Relaxed surfaces of HgBe2Te3 (Cc)

Miller indices refer to the conventional cell with roughly a = 7.2 Å, b = 12.5 Å, c = 7.2 Å, beta = 109.5°. A slab's termination, or an adsorbate's site, needn't be the most stable one. Unless it was free, the lattice is the bulk crystal's, which may come from another functional.

A (010) slab (8 Be, 4 Hg and 12 Te atoms), relaxed in r2SCAN+rVV10:
24
Lattice="7.1848 0 0 2.2942 6.8506 0 0 0 24.8534" pbc="T T F"
Te 3.518 2.829 7.035
Te 8.549 5.883 7.164
Hg 3.837 0.202 7.72
Be 1.409 3.601 7.757
Te 6.967 2.432 9.023
Be 4.657 3.364 9.134
Be 9.417 6.778 9.259
Te 4.509 5.807 9.58
Te 3.614 2.355 11.115
Hg 8.216 3.413 11.37
Te 8.214 6.199 11.354
Be 5.813 6.795 11.426
Be 9.406 6.795 13.427
Hg 4.624 3.413 13.484
Te 4.621 6.199 13.499
Te 7.206 2.355 13.738
Te 8.102 5.807 15.273
Be 5.824 6.778 15.594
Be 8.249 3.364 15.719
Te 3.375 2.432 15.831
Hg 0.244 0.202 17.134
Be 5.001 3.601 17.096
Te 4.957 5.883 17.69
Te 7.11 2.829 17.818

A (101) slab (20 Be, 10 Hg and 30 Te atoms), relaxed in r2SCAN+rVV10 with the first 12 atoms held:
60
Lattice="11.6954 0 0 0 12.6074 0 0 0 23.0869" pbc="T T F"
Te 4.521 1.007 11.339
Te 10.369 5.297 11.339
Be 0.012 7.36 11.543
Hg 5.826 7.392 11.492
Hg 11.673 11.519 11.492
Be 5.86 11.551 11.543
Be 5.851 3.055 11.567
Be 0.004 3.249 11.567
Te 10.087 9.208 11.579
Te 4.239 9.703 11.579
Te 10.252 1.311 11.748
Te 4.404 4.993 11.748
Te 10.436 0.996 6.964
Te 4.588 5.308 6.964
Te 4.179 1.437 7.267
Te 10.027 4.866 7.267
Te 4.149 9.138 7.325
Te 9.997 9.773 7.325
Hg 11.159 7.315 7.734
Hg 5.311 11.596 7.734
Be 11.333 2.966 7.911
Be 5.485 3.338 7.911
Be 5.555 7.29 7.852
Be 11.403 11.621 7.852
Te 7.501 7.322 9.224
Te 1.654 11.589 9.224
Hg 8.876 1.058 9.297
Hg 3.028 5.245 9.297
Be 2.958 1.088 9.371
Be 8.806 5.216 9.371
Be 8.81 9.411 9.442
Be 2.963 9.5 9.442
Te 1.358 2.953 9.545
Te 7.206 3.351 9.545
Te 1.493 7.57 9.628
Te 7.341 11.341 9.628
Te 1.569 7.328 13.447
Te 7.416 11.583 13.447
Te 7.188 2.928 13.61
Te 1.341 3.376 13.61
Be 8.754 1.031 13.681
Be 2.906 5.272 13.681
Be 2.908 9.368 13.689
Be 8.756 9.543 13.689
Hg 3.087 1.138 13.776
Hg 8.935 5.166 13.776
Te 7.372 7.529 13.878
Te 1.524 11.383 13.878
Be 11.297 3.109 15.22
Be 5.449 3.195 15.22
Be 5.408 7.308 15.161
Be 11.256 11.603 15.161
Hg 11.265 7.337 15.408
Hg 5.417 11.574 15.408
Te 10.162 1.048 15.691
Te 4.314 5.255 15.691
Te 4.108 9.176 15.808
Te 9.956 9.735 15.808
Te 4.394 1.373 16.283
Te 10.241 4.931 16.283

A (13-3) slab (20 Be, 10 Hg and 30 Te atoms), relaxed in r2SCAN+rVV10 with the first 12 atoms held:
60
Lattice="12.5369 0 0 4.2255 11.8949 0 0 0 23.0356" pbc="T T F"
Te 6.988 9.631 11.291
Te 2.809 3.573 11.499
Te 6.703 4.052 11.549
Be 8.827 5.214 11.53
Te 14.948 9.495 11.52
Be 13.099 11.106 11.473
Be 8.856 11.153 11.524
Te 10.702 3.609 11.563
Hg 13.026 5.147 11.558
Be 4.62 5.295 11.569
Hg 4.653 11.148 11.595
Te 10.942 9.871 11.744
Te 7.086 3.766 6.823
Te 10.982 9.971 7.02
Te 2.417 3.46 7.302
Te 7.087 9.369 7.271
Te 14.932 9.432 7.292
Te 10.939 3.667 7.455
Hg 4.742 4.872 7.746
Hg 4.762 10.726 7.83
Be 8.912 4.83 7.88
Be 8.928 10.764 7.905
Be 13.054 10.779 7.872
Be 13.033 4.706 7.955
Te 13.206 6.692 9.214
Hg 6.784 2.355 9.26
Hg 10.932 8.364 9.344
Be 2.58 2.247 9.414
Be 6.829 8.119 9.368
Be 15.133 8.187 9.39
Te 9.034 0.625 9.472
Te 4.512 0.665 9.471
Te 0.465 1.067 9.471
Be 10.902 2.28 9.472
Te 8.742 6.57 9.491
Te 4.679 6.902 9.639
Te 8.989 0.72 13.405
Te 4.447 0.614 13.548
Te 9.045 6.605 13.541
Be 2.615 2.234 13.621
Be 10.845 2.259 13.646
Te 4.426 6.626 13.588
Te 12.971 7.016 13.708
Hg 6.742 8.233 13.741
Be 15.083 8.228 13.656
Be 10.872 8.278 13.692
Te 0.454 0.997 13.814
Hg 6.71 2.3 13.787
Be 8.795 4.851 15.135
Be 4.712 10.917 15.144
Be 4.674 4.855 15.151
Be 8.678 10.768 15.162
Hg 12.977 4.713 15.272
Hg 12.959 10.595 15.302
Te 2.849 3.458 15.73
Te 15.435 9.485 15.726
Te 10.591 3.442 15.773
Te 10.538 9.442 15.828
Te 6.732 4.036 16.012
Te 6.668 9.891 16.016

A (22-1) slab (16 Be, 8 Hg and 24 Te atoms), relaxed in r2SCAN+rVV10 with the first 16 atoms held:
48
Lattice="7.2654 0 0 1.3232 13.8201 0 0 0 26.1863" pbc="T T F"
Te 4.469 13.472 11.239
Be 0.874 0.616 11.263
Be 4.598 11.067 11.772
Te 6.866 10.205 12.164
Be 6.909 7.725 12.353
Te 1.963 7.064 12.616
Hg 2.074 4.274 12.832
Te 4.805 3.653 12.876
Hg 4.53 0.9 13.31
Te 7.201 0.061 13.466
Te 3.289 10.446 13.771
Be 8.306 11.426 13.803
Te 5.604 7.085 14.329
Be 3.332 8.049 14.353
Be 5.732 4.681 14.863
Te 0.735 3.819 15.254
Te 5.183 12.905 7.122
Te 7.06 9.283 7.422
Hg 2.695 13.303 7.908
Te 2.027 5.975 7.974
Be 5.237 10.66 8.077
Be 7.33 7.177 8.582
Te 4.472 2.883 8.841
Be 2.357 3.92 9.146
Be 4.372 0.47 9.215
Te 7.961 13.399 9.637
Te 3.679 10.01 9.749
Hg 8.137 10.482 9.718
Hg 3.305 7.191 10.165
Te 6.016 6.423 10.403
Te 0.791 2.985 10.663
Be 5.784 3.939 10.671
Be 0.764 1.385 15.513
Te 3.105 0.666 15.722
Te 7.147 11.025 15.889
Hg 4.405 11.705 16.084
Te 2.329 7.379 16.489
Hg 6.916 8.271 16.577
Be 4.858 1.767 16.878
Te 4.549 4.127 16.909
Be 2.207 4.869 17.049
Be 1.208 12.236 17.397
Te 6.899 0.784 17.588
Be 3.479 8.836 17.98
Te 3.049 11.15 18.458
Hg 6.426 5.67 18.74
Te 5.53 8.262 19.006
Te 1.451 4.421 19.217
